Relaxed surfaces of TaSe2 (C2/m)

Miller indices refer to the conventional cell with roughly a = 18.4 Å, b = 3.4 Å, c = 8.8 Å, beta = 134.5°. A slab's termination, or an adsorbate's site, needn't be the most stable one. Unless it was free, the lattice is the bulk crystal's, which may come from another functional.

A (001) slab (12 Se and 6 Ta atoms), relaxed in r2SCAN+rVV10:
18
Lattice="3.4851 0 0 1.7425 9.0994 0 0 0 24.5973" pbc="T T F"
Se 1.743 0.948 7.467
Se 1.743 7.092 7.454
Se 3.485 4.041 7.688
Ta 1.743 2.796 9.167
Ta 3.485 6.302 9.163
Ta 1.743 9.092 9.166
Se 1.743 5.059 10.64
Se 3.485 1.999 10.865
Se 3.485 8.15 10.859
Se 3.485 4.172 13.732
Se 1.743 7.12 13.738
Se 1.743 1.112 13.958
Ta 1.743 3.375 15.43
Ta 3.485 6.179 15.431
Ta 1.743 8.969 15.434
Se 3.485 2.13 16.909
Se 1.743 5.223 17.131
Se 3.485 8.179 17.143

A (31-2) slab (30 Se and 15 Ta atoms), relaxed in r2SCAN+rVV10:
45
Lattice="7.1318 0 0 2.4584 10.2021 0 0 0 29.1594" pbc="T T F"
Se 5.528 5.781 7.447
Se 4.642 2.391 7.496
Se 6.224 9.166 7.514
Ta 4.296 0.644 9.262
Ta 5.177 4.112 9.272
Ta 5.94 7.388 9.33
Se 2.988 4.627 10.208
Se 3.776 7.964 10.264
Se 2.25 1.179 10.384
Se 5.942 2.066 10.657
Se 6.792 5.449 10.735
Se 7.515 8.865 10.718
Ta 3.772 2.926 11.99
Ta 4.458 5.988 11.999
Ta 5.192 9.195 12.106
Se 2.164 6.627 12.924
Se 2.95 9.931 12.972
Se 1.542 3.117 13.088
Se 4.198 0.684 13.366
Se 5.34 4.059 13.543
Se 6.055 7.354 13.539
Ta 3.027 4.821 14.439
Ta 3.726 7.964 14.58
Ta 1.966 0.904 14.72
Se 6.785 1.666 15.617
Se 8.528 8.573 15.62
Se 7.927 5.041 15.794
Se 3.451 2.608 16.071
Se 4.502 5.997 16.188
Se 5.287 9.3 16.235
Ta 2.26 6.732 17.054
Ta 1.222 2.799 17.17
Ta 2.993 9.94 17.16
Se 5.333 0.277 18.425
Se 7.068 7.062 18.441
Se 6.183 3.659 18.502
Se 2.744 4.546 18.776
Se 3.675 7.963 18.896
Se 2.005 1.099 18.952
Ta 8.643 8.539 19.829
Ta 6.948 1.613 19.887
Ta 7.829 5.082 19.898
Se 8.359 6.762 21.646
Se 7.483 3.334 21.664
Se 9.055 10.147 21.712

A (20-1) slab (12 Se and 6 Ta atoms), relaxed in r2SCAN+rVV10:
18
Lattice="3.4851 0 0 -1.7425 6.9157 0 0 0 29.2221" pbc="T T F"
Se 1.743 4.055 7.096
Se 0 0.552 7.916
Ta 0 5.589 8.073
Se 0 4.975 10.412
Ta 0 0.062 10.592
Se 1.743 1.954 10.58
Ta 1.743 1.153 12.997
Se 1.743 6.192 13.068
Se 0 3.022 13.541
Se 1.743 0.83 15.681
Ta 0 2.699 16.225
Se 1.743 4.577 16.154
Se 0 1.899 18.642
Ta 1.743 3.79 18.63
Se 0 5.793 18.81
Ta 0 5.179 21.149
Se 1.743 3.3 21.306
Se 1.743 6.713 22.126

A (40-1) slab (18 Se and 9 Ta atoms), relaxed in r2SCAN+rVV10 with the first 15 atoms held:
27
Lattice="3.4851 0 0 -1.7425 12.9436 0 0 0 32.2573" pbc="T T F"
Se 1.743 1.41 13.066
Se 1.743 10.781 13.23
Ta 0 6.036 13.441
Ta 0 12.239 14.412
Se 1.743 7.494 14.622
Se 0 3.922 14.787
Se 0 0.402 15.998
Ta 1.743 5.332 16.129
Se 0 10.261 16.259
Se 0 6.741 17.47
Se 1.743 3.169 17.635
Ta 1.743 11.368 17.846
Ta 0 4.627 18.816
Se 0 12.826 19.027
Se 1.743 9.254 19.192
Se 0 0.244 7.279
Ta 1.743 0.663 9.039
Se 0 2.168 10.184
Se 0 11.566 10.361
Se 1.743 5.631 11.661
Ta 0 0.007 11.821
Ta 0 10.656 20.437
Se 1.743 5.032 20.596
Se 1.743 12.041 21.897
Se 0 8.496 22.073
Ta 1.743 10 23.218
Se 0 10.419 24.978

A (40-1) slab (30 Se and 15 Ta atoms), relaxed in r2SCAN+rVV10 with the first 15 atoms held:
45
Lattice="3.4851 0 0 -1.7425 12.9436 0 0 0 41.0664" pbc="T T F"
Se 0 6.741 17.47
Se 1.743 3.169 17.635
Ta 1.743 11.368 17.846
Ta 0 4.627 18.816
Se 0 12.826 19.027
Se 1.743 9.254 19.192
Se 1.743 5.734 20.403
Ta 0 10.663 20.533
Se 0 2.65 20.664
Se 1.743 12.073 21.875
Se 0 8.501 22.039
Ta 1.743 3.756 22.25
Ta 1.743 9.959 23.221
Se 0 5.214 23.432
Se 1.743 1.642 23.596
Se 0 0.271 7.287
Ta 1.743 0.69 9.048
Se 0 2.188 10.195
Se 0 11.609 10.381
Se 1.743 5.389 11.69
Ta 0 0.038 11.864
Se 1.743 1.477 13.078
Se 1.743 10.761 13.22
Ta 0 5.909 13.437
Ta 0 12.25 14.39
Se 1.743 7.438 14.537
Se 0 3.907 14.806
Se 0 0.39 15.998
Ta 1.743 5.328 16.219
Se 0 10.269 16.244
Ta 0 3.056 24.848
Se 0 11.058 24.822
Se 1.743 7.993 25.068
Se 1.743 4.476 26.26
Se 0 0.945 26.529
Ta 0 9.077 26.676
Ta 1.743 2.475 27.63
Se 1.743 10.566 27.846
Se 0 6.906 27.989
Ta 1.743 8.345 29.202
Se 0 2.995 29.376
Se 0 9.718 30.685
Se 1.743 6.195 30.872
Ta 0 7.693 32.018
Se 1.743 8.112 33.779

A (100) slab (18 Se and 9 Ta atoms), relaxed in r2SCAN+rVV10:
27
Lattice="3.4851 0 0 0 8.7944 0 0 0 35.6666" pbc="T T F"
Se 0 2.438 7.614
Ta 1.743 1.908 9.348
Se 1.743 8.281 9.499
Se 0 2.624 11.087
Se 0 6.139 11.547
Ta 0 8.737 11.473
Se 1.743 0.591 13.243
Ta 1.743 6.851 13.303
Se 1.743 4.213 13.921
Se 0 7.002 15.24
Ta 0 4.383 15.85
Se 0 1.872 15.967
Se 1.743 5.034 17.609
Ta 1.743 2.409 17.833
Se 1.743 8.578 18.058
Se 0 2.946 19.699
Ta 0 0.435 19.816
Se 0 6.61 20.426
Se 1.743 0.605 21.746
Se 1.743 4.227 22.424
Ta 1.743 6.761 22.363
Se 0 7.473 24.119
Ta 0 4.876 24.193
Se 0 2.194 24.579
Se 1.743 5.331 26.167
Ta 1.743 2.91 26.319
Se 0 2.38 28.052

A (40-3) slab (24 Se and 12 Ta atoms), relaxed in r2SCAN+rVV10 with the first 14 atoms held:
36
Lattice="3.4851 0 0 1.7425 19.5108 0 0 0 28.8655" pbc="T T F"
Se 3.485 9.498 12.275
Se 3.485 14.38 12.65
Ta 1.743 7.681 12.972
Se 3.485 0.982 13.294
Se 3.485 5.864 13.668
Ta 3.485 18.8 14.103
Se 1.743 11.714 14.445
Se 1.743 16.892 14.42
Ta 3.485 9.806 14.763
Se 1.743 3.23 15.197
Se 1.743 8.112 15.572
Ta 3.485 1.413 15.894
Se 3.485 14.225 16.216
Se 3.485 19.107 16.59
Se 3.485 13.349 7.468
Se 3.485 9.912 8.184
Ta 1.743 11.714 8.413
Se 1.743 15.775 9.297
Ta 3.485 14.047 10.089
Se 1.743 7.122 10.342
Se 1.743 12.161 10.787
Se 1.743 3.667 11.017
Ta 3.485 5.476 11.268
Se 3.485 17.997 11.524
Ta 1.743 16.077 11.822
Ta 1.743 12.528 17.043
Se 3.485 10.608 17.342
Ta 1.743 3.619 17.597
Se 3.485 5.427 17.849
Se 1.743 16.445 18.079
Se 3.485 1.972 18.523
Ta 3.485 14.558 18.776
Se 1.743 12.83 19.569
Ta 1.743 16.892 20.453
Se 3.485 18.693 20.681
Se 3.485 15.257 21.398

A (40-3) slab (36 Se and 18 Ta atoms), relaxed in r2SCAN+rVV10 with the first 14 atoms held:
54
Lattice="3.4851 0 0 1.7425 19.5108 0 0 0 34.7095" pbc="T T F"
Se 1.743 3.23 15.197
Se 1.743 8.112 15.572
Ta 3.485 1.413 15.894
Se 3.485 14.225 16.216
Se 3.485 19.107 16.59
Ta 1.743 12.532 17.025
Se 3.485 10.624 17.342
Se 3.485 5.446 17.367
Ta 1.743 3.538 17.685
Se 1.743 16.473 18.119
Se 3.485 1.844 18.494
Ta 3.485 14.656 18.816
Se 1.743 7.957 19.138
Se 1.743 12.839 19.512
Se 3.485 13.345 7.502
Se 3.485 9.915 8.245
Ta 1.743 11.72 8.46
Se 1.743 15.778 9.305
Ta 3.485 14.062 10.124
Se 1.743 7.101 10.376
Se 1.743 12.184 10.832
Se 1.743 3.658 11.074
Ta 3.485 5.463 11.313
Se 3.485 18.019 11.507
Ta 1.743 16.105 11.827
Se 3.485 9.5 12.215
Se 3.485 14.426 12.686
Ta 1.743 7.781 13.006
Se 3.485 0.988 13.291
Se 3.485 5.889 13.692
Ta 3.485 18.8 14.092
Se 1.743 11.715 14.446
Se 1.743 16.895 14.412
Ta 3.485 9.8 14.739
Ta 3.485 6.27 19.97
Se 1.743 4.354 20.263
Se 3.485 18.686 20.297
Ta 1.743 16.78 20.618
Se 3.485 10.18 21.017
Se 3.485 15.081 21.418
Ta 1.743 8.289 21.704
Se 3.485 1.644 22.024
Se 3.485 6.57 22.494
Ta 3.485 19.475 22.883
Se 1.743 17.561 23.202
Ta 3.485 10.607 23.397
Se 1.743 12.411 23.635
Se 1.743 3.886 23.878
Se 1.743 8.968 24.334
Ta 3.485 2.008 24.586
Se 1.743 0.292 25.405
Ta 1.743 4.35 26.25
Se 3.485 6.154 26.464
Se 3.485 2.725 27.207

A (20-3) slab (24 Se and 12 Ta atoms), relaxed in r2SCAN+rVV10:
36
Lattice="3.4851 0 0 1.7425 22.0361 0 0 0 27.089" pbc="T T F"
Se 3.485 15.807 7.61
Se 1.743 18.763 8.253
Ta 1.743 14.717 9.148
Se 3.485 21.715 9.352
Se 3.485 12.978 9.68
Ta 3.485 17.537 9.707
Se 3.485 2.707 9.993
Ta 1.743 20.09 10.42
Se 1.743 5.555 10.861
Se 1.743 16.11 11.122
Ta 1.743 1.443 11.386
Se 3.485 18.917 11.895
Se 3.485 8.462 11.962
Ta 3.485 4.149 12.204
Se 1.743 21.875 12.458
Se 1.743 11.421 12.682
Ta 1.743 6.849 13.022
Se 1.743 2.748 13.539
Se 3.485 14.247 13.55
Ta 3.485 10.146 14.067
Se 3.485 5.574 14.407
Se 1.743 17.155 14.631
Ta 1.743 12.846 14.885
Se 1.743 8.533 15.127
Se 3.485 20.114 15.194
Ta 3.485 15.552 15.703
Se 3.485 0.885 15.967
Se 3.485 11.44 16.228
Ta 1.743 18.941 16.669
Se 1.743 14.288 17.096
Se 1.743 4.017 17.409
Ta 3.485 21.494 17.383
Se 3.485 17.316 17.737
Ta 3.485 2.278 17.941
Se 1.743 20.268 18.836
Se 1.743 1.188 19.479
